Relaxed structures: Ta4Nb5

In Ta4Nb5, every Nb atom was replaced by V or Hf. Each began in the structure of Ta4Nb5, and the atoms and the lattice relaxed within its symmetry.

Ta4Nb5 (P-3m1), relaxed in PBEsol:
{"group": "P-3m1", "cell": {"a": 4.637, "c": 8.495}, "sites": [["Nb", "1a", 0, 0, 0], ["Nb", "2d", "1/3", "2/3", 0.4484], ["Nb", "2d", "1/3", "2/3", 0.7796], ["Ta", "2c", 0, 0, 0.3317], ["Ta", "2d", "1/3", "2/3", 0.1137]]}

Ta4Nb5 (P-3m1), relaxed in HSE06:
{"group": "P-3m1", "cell": {"a": 4.675, "c": 8.527}, "sites": [["Nb", "1a", 0, 0, 0], ["Nb", "2d", "1/3", "2/3", 0.4511], ["Nb", "2d", "1/3", "2/3", 0.7812], ["Ta", "2c", 0, 0, 0.3313], ["Ta", "2d", "1/3", "2/3", 0.1165]]}

Ta4Nb5 (P-3m1), relaxed in HSE12s:
{"group": "P-3m1", "cell": {"a": 4.677, "c": 8.523}, "sites": [["Nb", "1a", 0, 0, 0], ["Nb", "2d", "1/3", "2/3", 0.451], ["Nb", "2d", "1/3", "2/3", 0.781], ["Ta", "2c", 0, 0, 0.3313], ["Ta", "2d", "1/3", "2/3", 0.1163]]}

Ta4V5 (P-3m1), relaxed in r2SCAN:
{"group": "P-3m1", "cell": {"a": 4.437, "c": 8.151}, "sites": [["Ta", "2c", 0, 0, 0.3311], ["Ta", "2d", "1/3", "2/3", 0.1131], ["V", "1a", 0, 0, 0], ["V", "2d", "1/3", "2/3", 0.4576], ["V", "2d", "1/3", "2/3", 0.7721]]}

Ta4V5 (P-3m1), relaxed in HSE06 (doubtful: it relaxed to a cell whose proportions differ from the given one's by over 8%):
{"group": "P-3m1", "cell": {"a": 4.556, "c": 7.715}, "sites": [["Ta", "2c", 0, 0, 0.3257], ["Ta", "2d", "1/3", "2/3", 0.1104], ["V", "1a", 0, 0, 0], ["V", "2d", "1/3", "2/3", 0.4597], ["V", "2d", "1/3", "2/3", 0.767]]}

Ta4V5 (P-3m1), relaxed in HSE12s (doubtful: it relaxed to a cell whose proportions differ from the given one's by over 8%):
{"group": "P-3m1", "cell": {"a": 4.554, "c": 7.712}, "sites": [["Ta", "2c", 0, 0, 0.3253], ["Ta", "2d", "1/3", "2/3", 0.111], ["V", "1a", 0, 0, 0], ["V", "2d", "1/3", "2/3", 0.4611], ["V", "2d", "1/3", "2/3", 0.768]]}

Ta4Hf5 (P-3m1), unstable to distortion according to a learned potential, relaxed in r2SCAN:
{"group": "P-3m1", "cell": {"a": 4.841, "c": 8.999}, "sites": [["Hf", "1a", 0, 0, 0], ["Hf", "2d", "1/3", "2/3", 0.4281], ["Hf", "2d", "1/3", "2/3", 0.7713], ["Ta", "2c", 0, 0, 0.3509], ["Ta", "2d", "1/3", "2/3", 0.0845]]}

Ta4Hf5 (P-3m1), unstable to distortion according to a learned potential, relaxed in HSE06:
{"group": "P-3m1", "cell": {"a": 4.848, "c": 9.095}, "sites": [["Hf", "1a", 0, 0, 0], ["Hf", "2d", "1/3", "2/3", 0.4274], ["Hf", "2d", "1/3", "2/3", 0.7706], ["Ta", "2c", 0, 0, 0.3529], ["Ta", "2d", "1/3", "2/3", 0.0821]]}

Ta4Hf5 (P-3m1), unstable to distortion according to a learned potential, relaxed in HSE12s:
{"group": "P-3m1", "cell": {"a": 4.859, "c": 9.094}, "sites": [["Hf", "1a", 0, 0, 0], ["Hf", "2d", "1/3", "2/3", 0.4276], ["Hf", "2d", "1/3", "2/3", 0.7708], ["Ta", "2c", 0, 0, 0.3529], ["Ta", "2d", "1/3", "2/3", 0.0824]]}

Ta4V5 (P-3m1), held on the lattice of Ta4Nb5, spin-polarized, relaxed in PBEsol:
{"group": "P-3m1", "cell": {"a": 4.638, "c": 8.493}, "sites": [["Ta", "2c", 0, 0, 0.3307], ["Ta", "2d", "1/3", "2/3", 0.1139], ["V", "1a", 0, 0, 0], ["V", "2d", "1/3", "2/3", 0.4553], ["V", "2d", "1/3", "2/3", 0.7735]]}

Ta4V5 (P-3m1), held on the lattice of Ta4Nb5, spin-polarized, relaxed in r2SCAN (doubtful):
{"group": "P-3m1", "cell": {"a": 4.677, "c": 8.558}, "sites": [["Ta", "2c", 0, 0, 0.3267], ["Ta", "2d", "1/3", "2/3", 0.1203], ["V", "1a", 0, 0, 0], ["V", "2d", "1/3", "2/3", 0.4511], ["V", "2d", "1/3", "2/3", 0.7751]]}

Ta4V5 (P-3m1), held on the lattice of Ta4Nb5, spin-polarized, relaxed in HSE06 (doubtful):
{"group": "P-3m1", "cell": {"a": 4.675, "c": 8.527}, "sites": [["Ta", "2c", 0, 0, 0.322], ["Ta", "2d", "1/3", "2/3", 0.1321], ["V", "1a", 0, 0, 0], ["V", "2d", "1/3", "2/3", 0.447], ["V", "2d", "1/3", "2/3", 0.7839]]}

Ta4V5 (P-3m1), held on the lattice of Ta4Nb5, spin-polarized, relaxed in HSE12s (doubtful):
{"group": "P-3m1", "cell": {"a": 4.677, "c": 8.523}, "sites": [["Ta", "2c", 0, 0, 0.3202], ["Ta", "2d", "1/3", "2/3", 0.1297], ["V", "1a", 0, 0, 0], ["V", "2d", "1/3", "2/3", 0.4448], ["V", "2d", "1/3", "2/3", 0.7839]]}
